Relaxed crystal structures

Nd4Ti3O12 (R-3), relaxed in PBEsol:
{"group": "R-3", "cell": {"a": 5.495, "c": 25.512}, "sites": [["Nd", "6c", 0, 0, 0.2868], ["Nd", "6c", 0, 0, 0.135], ["Ti", "3a", 0, 0, 0], ["Ti", "6c", 0, 0, 0.4252], ["O", "18f", 0.2347, 0.3344, 0.0415], ["O", "18f", 0.4307, 0.0112, 0.1229]]}

Nd2Ti2O7 (P-1), no spin, relaxed in r2SCAN:
{"group": "P-1", "cell": {"a": 12.986, "b": 5.51, "c": 7.701, "alpha": 90.25, "beta": 98.11, "gamma": 87.97}, "sites": [["Nd", "2i", 0.1042, 0.2391, 0.0315], ["Nd", "2i", 0.1049, 0.2461, 0.5296], ["Nd", "2i", 0.4207, 0.7634, 0.1111], ["Nd", "2i", 0.3913, 0.6912, 0.6055], ["Ti", "2i", 0.1173, 0.7392, 0.2713], ["Ti", "2i", 0.1174, 0.7417, 0.7719], ["Ti", "2i", 0.3244, 0.2313, 0.3338], ["Ti", "2i", 0.3207, 0.2127, 0.8367], ["O", "2i", 0.0154, 0.472, 0.2243], ["O", "2i", 0.0203, 0.0265, 0.7277], ["O", "2i", 0.0952, 0.8033, 0.0175], ["O", "2i", 0.0936, 0.681, 0.5176], ["O", "2i", 0.2228, 0.5244, 0.2534], ["O", "2i", 0.2289, 0.9252, 0.7439], ["O", "2i", 0.1843, 0.0402, 0.315], ["O", "2i", 0.1867, 0.4253, 0.8155], ["O", "2i", 0.303, 0.1403, 0.069], ["O", "2i", 0.3022, 0.3084, 0.569], ["O", "2i", 0.4326, 0.4486, 0.3378], ["O", "2i", 0.4328, -0.0139, 0.8352], ["O", "2i", 0.4017, -0.0434, 0.3779], ["O", "2i", 0.4095, 0.465, 0.8794]]}

Nd2Ti2O7 (P-1), relaxed in r2SCAN:
{"group": "P-1", "cell": {"a": 12.985, "b": 5.511, "c": 7.701, "alpha": 90.25, "beta": 98.1, "gamma": 87.99}, "sites": [["Nd", "2i", 0.1041, 0.2391, 0.0317], ["Nd", "2i", 0.1049, 0.246, 0.5298], ["Nd", "2i", 0.4206, 0.7635, 0.1112], ["Nd", "2i", 0.3913, 0.6912, 0.6054], ["Ti", "2i", 0.1172, 0.7392, 0.2713], ["Ti", "2i", 0.1174, 0.7418, 0.7719], ["Ti", "2i", 0.3243, 0.2312, 0.3339], ["Ti", "2i", 0.3207, 0.213, 0.8368], ["O", "2i", 0.0154, 0.4723, 0.2243], ["O", "2i", 0.0202, 0.0263, 0.7276], ["O", "2i", 0.0952, 0.8034, 0.0175], ["O", "2i", 0.0937, 0.6811, 0.5176], ["O", "2i", 0.2229, 0.5246, 0.2532], ["O", "2i", 0.2288, 0.9256, 0.7438], ["O", "2i", 0.1844, 0.0404, 0.315], ["O", "2i", 0.1867, 0.4255, 0.8156], ["O", "2i", 0.3029, 0.1403, 0.0689], ["O", "2i", 0.3021, 0.3087, 0.569], ["O", "2i", 0.4326, 0.4488, 0.338], ["O", "2i", 0.4327, -0.0138, 0.8354], ["O", "2i", 0.4018, -0.043, 0.3779], ["O", "2i", 0.4095, 0.4651, 0.8794]]}

NdTaO4 (P21), no spin, relaxed in r2SCAN:
{"group": "P2_1", "cell": {"a": 7.713, "b": 5.502, "c": 7.789, "beta": 104.14}, "sites": [["Nd", "2a", 0.3382, 0.8, 0.3144], ["Nd", "2a", 0.8444, 0.8611, 0.3808], ["Ta", "2a", 0.0455, 0.297, 0.1657], ["Ta", "2a", 0.5493, 0.3023, 0.1672], ["O", "2a", 0.0694, 0.9783, 0.0466], ["O", "2a", 0.4613, 0.9662, 0.0582], ["O", "2a", 0.0632, 0.566, 0.3357], ["O", "2a", 0.6082, 0.584, 0.3057], ["O", "2a", 0.1207, 0.0866, 0.378], ["O", "2a", 0.5771, 0.1026, 0.3961], ["O", "2a", 0.2915, 0.3853, 0.1589], ["O", "2a", 0.7976, 0.2055, 0.1803]]}

NdTaO4 (P21), relaxed in PBEsol:
{"group": "P2_1", "cell": {"a": 7.686, "b": 5.467, "c": 7.768, "beta": 104.17}, "sites": [["Nd", "2a", 0.338, 0.8, 0.3132], ["Nd", "2a", 0.8446, 0.864, 0.3828], ["Ta", "2a", 0.0452, 0.2972, 0.1657], ["Ta", "2a", 0.5488, 0.3028, 0.1677], ["O", "2a", 0.0723, 0.9777, 0.0477], ["O", "2a", 0.4592, 0.9669, 0.0586], ["O", "2a", 0.0632, 0.5684, 0.3364], ["O", "2a", 0.6087, 0.5873, 0.3063], ["O", "2a", 0.121, 0.0862, 0.3788], ["O", "2a", 0.5771, 0.1031, 0.397], ["O", "2a", 0.2913, 0.3898, 0.158], ["O", "2a", 0.7976, 0.2045, 0.1803]]}

NdTaO4 (P21/c), relaxed in PBEsol:
{"group": "P2_1/c", "cell": {"a": 7.573, "b": 5.457, "c": 7.695, "beta": 99.78}, "sites": [["Nd", "4e", 0.3487, 0.7774, 0.1012], ["Ta", "4e", 0.1657, 0.269, 0.3054], ["O", "4e", 0.1663, 0.1484, 0.0568], ["O", "4e", 0.0602, 0.593, 0.1993], ["O", "4e", 0.3839, 0.4881, 0.3313], ["O", "4e", 0.3333, 0.0097, 0.3704]]}
